Relaxed crystal structures

MgPdAs (F-43m), relaxed in r2SCAN:
{"group": "F-43m", "cell": {"a": 6.037}, "sites": [["Mg", "4a", 0, 0, 0], ["Pd", "4c", 0.25, 0.25, 0.25], ["As", "4b", 0.5, 0.5, 0.5]]}

MgNiAs (F-43m), relaxed in r2SCAN:
{"group": "F-43m", "cell": {"a": 5.732}, "sites": [["Mg", "4a", 0, 0, 0], ["Ni", "4c", 0.25, 0.25, 0.25], ["As", "4b", 0.5, 0.5, 0.5]]}

MgNiAs (P4/nmm), relaxed in r2SCAN:
{"group": "P4/nmm", "origin": 2, "cell": {"a": 3.932, "c": 5.978}, "sites": [["Ni", "2a", 0.75, 0.25, 0], ["As", "2c", 0.25, 0.25, 0.237], ["Mg", "2c", 0.25, 0.25, 0.6871]]}

MgPd2As (Fm-3m), relaxed in r2SCAN:
{"group": "Fm-3m", "cell": {"a": 6.296}, "sites": [["Mg", "4a", 0, 0, 0], ["Pd", "8c", 0.25, 0.25, 0.25], ["As", "4b", 0.5, 0.5, 0.5]]}

MgRhAs (F-43m), relaxed in r2SCAN:
{"group": "F-43m", "cell": {"a": 5.939}, "sites": [["Mg", "4a", 0, 0, 0], ["Rh", "4c", 0.25, 0.25, 0.25], ["As", "4b", 0.5, 0.5, 0.5]]}

Li2MgAs (F-43m), relaxed in PBE:
{"group": "F-43m", "cell": {"a": 6.601}, "sites": [["As", "4a", 0, 0, 0], ["Mg", "4c", 0.25, 0.25, 0.25], ["Li", "4d", 0.75, 0.75, 0.75], ["Li", "4b", 0.5, 0.5, 0.5]]}

Mg2PdAs (Fm-3m), relaxed in r2SCAN:
{"group": "Fm-3m", "cell": {"a": 6.516}, "sites": [["Pd", "4a", 0, 0, 0], ["Mg", "8c", 0.25, 0.25, 0.25], ["As", "4b", 0.5, 0.5, 0.5]]}

LaMgAs (P4/nmm), relaxed in r2SCAN:
{"group": "P4/nmm", "origin": 2, "cell": {"a": 4.304, "c": 8.815}, "sites": [["Mg", "2a", 0.75, 0.25, 0], ["As", "2c", 0.25, 0.25, 0.307], ["La", "2c", 0.25, 0.25, 0.6611]]}

CaMgAs (P4/nmm), relaxed in r2SCAN:
{"group": "P4/nmm", "origin": 2, "cell": {"a": 4.235, "c": 7.706}, "sites": [["Mg", "2a", 0.75, 0.25, 0], ["As", "2c", 0.25, 0.25, 0.239], ["Ca", "2c", 0.25, 0.25, 0.6445]]}

MgNi2As2 (I4/mmm), relaxed in r2SCAN:
{"group": "I4/mmm", "cell": {"a": 4.013, "c": 9.545}, "sites": [["Mg", "2a", 0, 0, 0], ["Ni", "4d", 0, 0.5, 0.25], ["As", "4e", 0, 0, 0.3724]]}

MgCuAs (P4/nmm), relaxed in r2SCAN:
{"group": "P4/nmm", "origin": 2, "cell": {"a": 3.961, "c": 6.265}, "sites": [["Cu", "2a", 0.75, 0.25, 0], ["As", "2c", 0.25, 0.25, 0.2534], ["Mg", "2c", 0.25, 0.25, 0.679]]}

MgCoAs (P4/nmm), relaxed in r2SCAN:
{"group": "P4/nmm", "origin": 2, "cell": {"a": 3.936, "c": 5.941}, "sites": [["Co", "2a", 0.75, 0.25, 0], ["As", "2c", 0.25, 0.25, 0.2301], ["Mg", "2c", 0.25, 0.25, 0.6861]]}

MgNi2As (Fm-3m), relaxed in r2SCAN:
{"group": "Fm-3m", "cell": {"a": 5.879}, "sites": [["Mg", "4a", 0, 0, 0], ["Ni", "8c", 0.25, 0.25, 0.25], ["As", "4b", 0.5, 0.5, 0.5]]}
